Relaxed crystal structures

Sr2SnS4 (Ama2), relaxed in HSEsol:
{"group": "Ama2", "cell": {"a": 9.918, "b": 10.288, "c": 7.211}, "sites": [["Sr", "4a", 0, 0, 0], ["Sr", "4b", 0.25, 0.1903, 0.4591], ["Sn", "4b", 0.25, 0.276, 0.9706], ["S", "4b", 0.25, 0.0696, 0.8134], ["S", "4b", 0.25, 0.4379, 0.7358], ["S", "8c", 0.0554, 0.2719, 0.164]]}

Mg2SnS4 (Pnma), relaxed in HSEsol:
{"group": "Pnma", "cell": {"a": 12.903, "b": 7.474, "c": 6.186}, "sites": [["Mg", "4a", 0, 0, 0], ["Mg", "4c", 0.2695, 0.25, 0.9986], ["Sn", "4c", 0.0903, 0.25, 0.424], ["S", "4c", 0.0926, 0.25, 0.8033], ["S", "4c", 0.4249, 0.25, 0.2513], ["S", "8d", 0.1686, 0.0041, 0.2414]]}

MgAl2S4 (Pnma), relaxed in HSEsol:
{"group": "Pnma", "cell": {"a": 12.447, "b": 7.171, "c": 5.887}, "sites": [["Al", "4a", 0, 0, 0], ["Mg", "4c", 0.2654, 0.25, 0.9985], ["Al", "4c", 0.0851, 0.25, 0.4103], ["S", "4c", 0.0842, 0.25, 0.7882], ["S", "4c", 0.4257, 0.25, 0.2719], ["S", "8d", 0.1582, 0.0039, 0.2386]]}

BeAl2S4 (Fd-3m), relaxed in HSEsol:
{"group": "Fd-3m", "origin": 2, "cell": {"a": 9.653}, "sites": [["Be", "8a", 0.125, 0.125, 0.125], ["Al", "16d", 0.5, 0.5, 0.5], ["S", "32e", 0.2535, 0.2535, 0.2535]]}

BeB2S4 (P-42m), relaxed in HSEsol:
{"group": "P-42m", "cell": {"a": 4.456, "c": 4.767}, "sites": [["Be", "1a", 0, 0, 0], ["B", "2f", 0.5, 0, 0.5], ["S", "4n", 0.26, 0.26, 0.2622]]}

CdGa2S4 (P-42m), relaxed in HSEsol:
{"group": "P-42m", "cell": {"a": 5.178, "c": 5.772}, "sites": [["Cd", "1a", 0, 0, 0], ["Ga", "2f", 0.5, 0, 0.5], ["S", "4n", 0.2698, 0.2698, 0.2651]]}

BeB2S4 (I-42m), relaxed in HSEsol:
{"group": "I-42m", "cell": {"a": 4.456, "c": 9.558}, "sites": [["Be", "2a", 0, 0, 0], ["B", "4d", 0, 0.5, 0.25], ["S", "8i", 0.2579, 0.2579, 0.1315]]}

MgAl2S4 (Fd-3m), relaxed in HSEsol:
{"group": "Fd-3m", "origin": 2, "cell": {"a": 10.109}, "sites": [["Mg", "8a", 0.125, 0.125, 0.125], ["Al", "16d", 0.5, 0.5, 0.5], ["S", "32e", 0.262, 0.262, 0.262]]}

BeB2S4 (Pc), relaxed in HSEsol:
{"group": "Pn", "cell": {"a": 6.584, "b": 5.521, "c": 5.332, "beta": 90.24}, "sites": [["B", "2a", 0.125, 0.8244, 0], ["B", "2a", 0.3726, 0.3189, -0.0026], ["Be", "2a", 0.6223, 0.8382, -0.0007], ["S", "2a", 0.1157, 0.8125, 0.3635], ["S", "2a", 0.3863, 0.3195, 0.3604], ["S", "2a", 0.633, 0.8461, 0.3904], ["S", "2a", 0.8588, 0.3508, 0.3806]]}

BeB2S4 (Pc), relaxed in HSEsol:
{"group": "Pc", "cell": {"a": 6.592, "b": 5.511, "c": 10.612, "beta": 90.12}, "sites": [["B", "2a", 0.125, 0.6444, 0], ["B", "2a", 0.3752, 0.1391, 0.999], ["Be", "2a", 0.6251, 0.6527, 0.0001], ["S", "2a", 0.1148, 0.6342, 0.1836], ["S", "2a", 0.3893, 0.1394, 0.1804], ["S", "2a", 0.6342, 0.6608, 0.1975], ["S", "2a", 0.8587, 0.1662, 0.1905], ["B", "2a", 0.626, -0.0088, 0.2513], ["B", "2a", 0.8736, 0.4924, 0.251], ["Be", "2a", 0.1229, -0.0097, 0.2508], ["S", "2a", 0.6176, 0.9969, 0.4318], ["S", "2a", 0.8886, 0.5122, 0.432], ["S", "2a", 0.1337, 0.0222, 0.4461], ["S", "2a", 0.3607, 0.5287, 0.4405]]}
